Relaxed point defects in CdZnGe2P4 (I-4)

Each is one defect in a periodic cell, named by the atoms that it adds and removes. Nearby atoms may have rearranged, and its site needn't be the most stable one. Unless it was free, the lattice is the bulk crystal's, which may come from another functional.

One interstitial Ga atom (Cd6GaGe12P24Zn6, charge +3), relaxed in r2SCAN:
49
Lattice="2.7972 -8.3916 -5.4084 2.7972 8.3916 -5.4084 8.3916 -2.7972 5.4084" pbc="T T T"
Zn 5.598 -2.789 -8.158
Ge 8.172 -0.027 -8.108
Zn 5.551 2.788 -8.128
P 4.352 -4.238 -6.761
P 6.837 -1.334 -6.776
P 4.258 1.301 -6.826
Ge 5.632 -5.59 -5.391
Cd 2.832 -2.801 -5.359
Cd 8.371 -2.786 -5.404
Ge 5.551 0.012 -5.404
Cd 2.818 2.831 -5.428
Cd 2.803 8.262 -5.37
Ge 11.163 -0.016 -5.263
P 4.228 -6.9 -4.06
P 6.907 -4.268 -3.98
P 12.42 -4.298 -3.989
P 9.854 -1.368 -3.953
P 4.31 -1.319 -3.971
P 6.913 1.314 -4.035
P 4.326 4.299 -4.026
Ga 8.389 -8.404 -2.936
Ge 5.604 2.79 -2.772
Ge 5.607 -2.793 -2.725
Ge 11.178 -2.798 -2.675
Zn 2.82 -0.007 -2.704
Zn 8.377 0.012 -2.71
Ge 11.173 2.793 -2.698
Zn 8.363 5.447 -2.709
Zn 8.428 -5.433 -2.648
P 4.14 -4.115 -1.48
P 9.727 -9.611 -1.409
P 7.036 -7.194 -1.435
P 1.47 -1.498 -1.448
P 7.105 -1.539 -1.425
P 4.118 1.54 -1.442
P 9.708 1.494 -1.424
P 6.995 4.079 -1.408
P 9.77 -4.072 -1.324
Cd 5.606 0.001 -0.232
Ge 2.786 -2.851 -0.117
Ge 8.387 2.823 -0.085
Cd 5.558 -5.506 0.04
Ge 8.426 -2.764 0.027
P 9.681 -7.028 1.431
P 7.128 -4.117 1.396
P 9.756 -1.455 1.415
P 3.988 -1.49 1.463
P 7.189 1.499 1.515
Ge 8.598 0.029 2.755

One interstitial Ga atom (Cd6GaGe12P24Zn6, charge +1), relaxed in r2SCAN:
49
Lattice="2.7972 -8.3916 -5.4084 2.7972 8.3916 -5.4084 8.3916 -2.7972 5.4084" pbc="T T T"
Cd 5.59 0.007 -10.778
Zn 5.57 -2.825 -8.088
Ge 8.358 0.025 -8.09
Zn 5.563 2.839 -8.077
P 4.24 -4.299 -6.798
P 6.875 -1.285 -6.828
P 4.253 1.3 -6.823
Ge 5.504 -5.565 -5.366
Cd 2.799 -2.784 -5.391
Cd 8.404 -2.659 -5.418
Ge 5.565 0.011 -5.416
Ge 5.548 5.615 -5.399
Ga 8.399 -5.564 -5.302
P 12.496 -4.258 -3.96
P 4.265 -1.286 -3.987
P 9.916 -1.3 -3.974
P 6.907 1.321 -4.043
P 4.248 4.276 -4.019
P 4.256 -6.901 -3.949
P 6.857 -4.212 -3.936
Ge 5.586 2.793 -2.836
Ge 11.181 -2.796 -2.697
Ge 5.507 -2.732 -2.674
Zn 2.738 -0.028 -2.732
Zn 8.38 0.011 -2.702
Zn 8.378 -5.58 -2.554
P 7.104 4.095 -1.464
P 9.718 -9.692 -1.374
P 7.037 -7.102 -1.371
P 4.091 -4.052 -1.377
P 9.727 -4.065 -1.377
P 1.441 -1.479 -1.397
P 7.057 -1.49 -1.42
P 4.083 1.521 -1.435
P 9.734 1.498 -1.428
Ge 8.404 -8.37 0.015
Cd 5.588 -5.548 -0.005
Ge 8.385 -2.781 0.001
Cd 5.571 -0.101 0.022
Cd 11.175 -0.011 -0.018
Ge 8.477 2.783 0.015
P 9.687 -7.033 1.424
P 7.092 -4.106 1.407
P 4.028 -1.458 1.448
P 9.702 -1.474 1.409
P 7.114 1.447 1.468
Ge 8.389 -5.57 2.698
Zn 5.631 -2.724 2.66
Ge 8.436 -0.067 2.745

One interstitial Ga atom (Cd6GaGe12P24Zn6, charge -1), loosely relaxed in r2SCAN:
49
Lattice="2.7972 -8.3916 -5.4084 2.7972 8.3916 -5.4084 8.3916 -2.7972 5.4084" pbc="T T T"
Zn 5.545 -2.744 -8.075
Ge 8.416 -0.081 -8.094
P 4.306 -4.373 -6.876
P 6.922 -1.318 -6.781
P 4.304 1.361 -6.811
Cd 2.93 -2.689 -5.627
Ge 5.613 -5.619 -5.403
Cd 8.465 -2.848 -5.429
Cd 13.947 -2.8 -5.36
Ge 5.616 0.038 -5.415
Cd 8.355 2.816 -5.369
Ge 5.612 5.549 -5.399
P 4.349 -6.992 -3.993
P 6.867 -4.224 -3.989
P 4.292 -1.283 -4.027
P 9.841 -1.235 -4.018
P 6.903 1.329 -3.967
P 4.274 4.233 -3.949
P 12.298 -4.225 -3.843
P 9.658 -6.954 -3.701
Zn 2.862 -5.613 -2.75
Ge 5.586 -2.737 -2.712
Ge 11.102 -2.62 -2.685
Zn 8.382 0.028 -2.725
Zn 2.793 0.053 -2.725
Ge 5.642 2.747 -2.647
Zn 8.404 5.374 -2.618
Zn 8.234 -5.513 -2.546
P 9.84 1.61 -1.681
P 1.488 -1.563 -1.495
P 9.671 -9.789 -1.397
P 4.147 -4.087 -1.433
P 9.681 -3.983 -1.402
P 7.052 -1.429 -1.405
P 4.143 1.448 -1.36
P 6.98 -7.131 -1.343
P 7.116 3.909 -1.266
Cd 11.117 -0.055 -0.063
Ge 8.411 -8.407 -0.037
Ge 8.348 -2.748 0.009
Ga 10.941 2.742 0.04
Cd 5.572 -0.037 0.115
Ge 8.301 2.53 0.266
P 9.961 -7.129 1.131
P 7.161 -4.167 1.373
P 9.626 -1.424 1.427
P 4.125 -1.596 1.488
Ge 8.587 -5.747 2.376
Ge 8.301 -0.035 2.764

One interstitial Ga atom (Cd6GaGe12P24Zn6, atomic moments summing to 0.5 μB), relaxed in r2SCAN:
49
Lattice="2.7972 -8.3916 -5.4084 2.7972 8.3916 -5.4084 8.3916 -2.7972 5.4084" pbc="T T T"
Ge 8.401 -0.043 -8.111
Zn 5.598 2.766 -8.134
Zn 5.59 -2.806 -7.998
P 4.275 -4.346 -6.815
P 6.925 -1.298 -6.791
P 4.272 1.297 -6.818
Cd 2.844 -2.749 -5.494
Cd 2.803 -8.309 -5.403
Ge 5.619 -5.608 -5.398
Cd 8.418 -2.802 -5.4
Ge 5.602 0.008 -5.405
Cd 8.374 2.782 -5.424
Ga 2.758 5.596 -5.32
P 4.338 -6.939 -3.978
P 6.896 -4.252 -3.99
P 4.296 -1.319 -4.01
P 9.857 -1.265 -3.996
P 6.926 1.304 -3.989
P 12.424 -4.252 -3.905
P 4.318 4.233 -3.943
Ge 5.59 -2.787 -2.72
Ge 11.1 -2.717 -2.694
Zn 2.809 0.028 -2.733
Zn 8.361 -0.012 -2.716
Ge 5.645 2.71 -2.677
Zn 8.377 5.498 -2.681
Zn 8.328 -5.57 -2.63
P 1.489 -1.559 -1.473
P 9.676 -9.738 -1.425
P 7.034 -7.127 -1.395
P 4.134 -4.116 -1.444
P 9.681 -4.048 -1.389
P 7.047 -1.482 -1.425
P 4.129 1.461 -1.382
P 9.692 1.539 -1.423
P 7.059 4.029 -1.358
Ge 8.397 -8.409 -0.025
Ge 2.873 -2.833 0.008
Ge 8.334 -2.784 0.002
Cd 11.158 -0.111 0.016
Cd 5.591 -0.029 0.038
Ge 8.284 2.736 0.112
P 9.819 -7.125 1.272
P 7.061 -4.129 1.374
P 9.622 -1.482 1.446
P 4.122 -1.512 1.454
P 6.994 1.443 1.531
Ge 8.416 -5.693 2.498
Ge 8.351 -0.018 2.736

One interstitial Ga atom (Cd6GaGe12P24Zn6, charge +2, atomic moments summing to 0.6 μB), relaxed in r2SCAN:
49
Lattice="2.7972 -8.3916 -5.4084 2.7972 8.3916 -5.4084 8.3916 -2.7972 5.4084" pbc="T T T"
Zn 5.594 -2.786 -8.144
Ge 8.216 0.001 -8.117
Zn 5.577 2.792 -8.107
P 4.325 -4.256 -6.79
P 6.864 -1.32 -6.791
P 4.268 1.293 -6.827
Ge 5.61 -5.59 -5.403
Cd 2.82 -2.814 -5.378
Cd 8.382 -2.784 -5.407
Ge 5.562 0.001 -5.403
Cd 2.822 2.822 -5.443
Cd 2.81 8.301 -5.366
Ge 11.175 -0.007 -5.27
Cd 8.345 2.864 -5.343
P 4.235 -6.892 -4.041
P 6.895 -4.265 -3.996
P 12.442 -4.278 -3.989
P 4.306 -1.336 -3.98
P 6.886 1.316 -4.004
P 4.304 4.285 -4.019
P 9.861 -1.359 -3.948
Ga 8.386 -8.385 -2.882
Zn 8.406 -5.47 -2.669
Ge 5.598 -2.808 -2.718
Ge 11.181 -2.803 -2.678
Zn 2.806 -0.026 -2.715
Zn 8.379 0.012 -2.705
Ge 5.587 2.799 -2.747
Ge 11.181 2.797 -2.706
Zn 8.377 5.487 -2.711
P 4.097 1.533 -1.451
P 9.756 -9.642 -1.389
P 7.011 -7.136 -1.385
P 4.133 -4.106 -1.436
P 9.755 -4.092 -1.352
P 1.462 -1.499 -1.43
P 7.101 -1.542 -1.437
P 9.715 1.502 -1.428
P 7.018 4.087 -1.412
Cd 5.601 0.002 -0.236
Ge 2.774 -2.833 -0.076
Ge 8.404 2.827 -0.066
Ge 8.42 -2.783 0.011
P 7.125 -4.117 1.402
P 4.034 -1.455 1.416
P 9.762 -1.474 1.389
P 9.7 -7.039 1.451
P 7.166 1.474 1.451
Ge 8.568 0 2.714
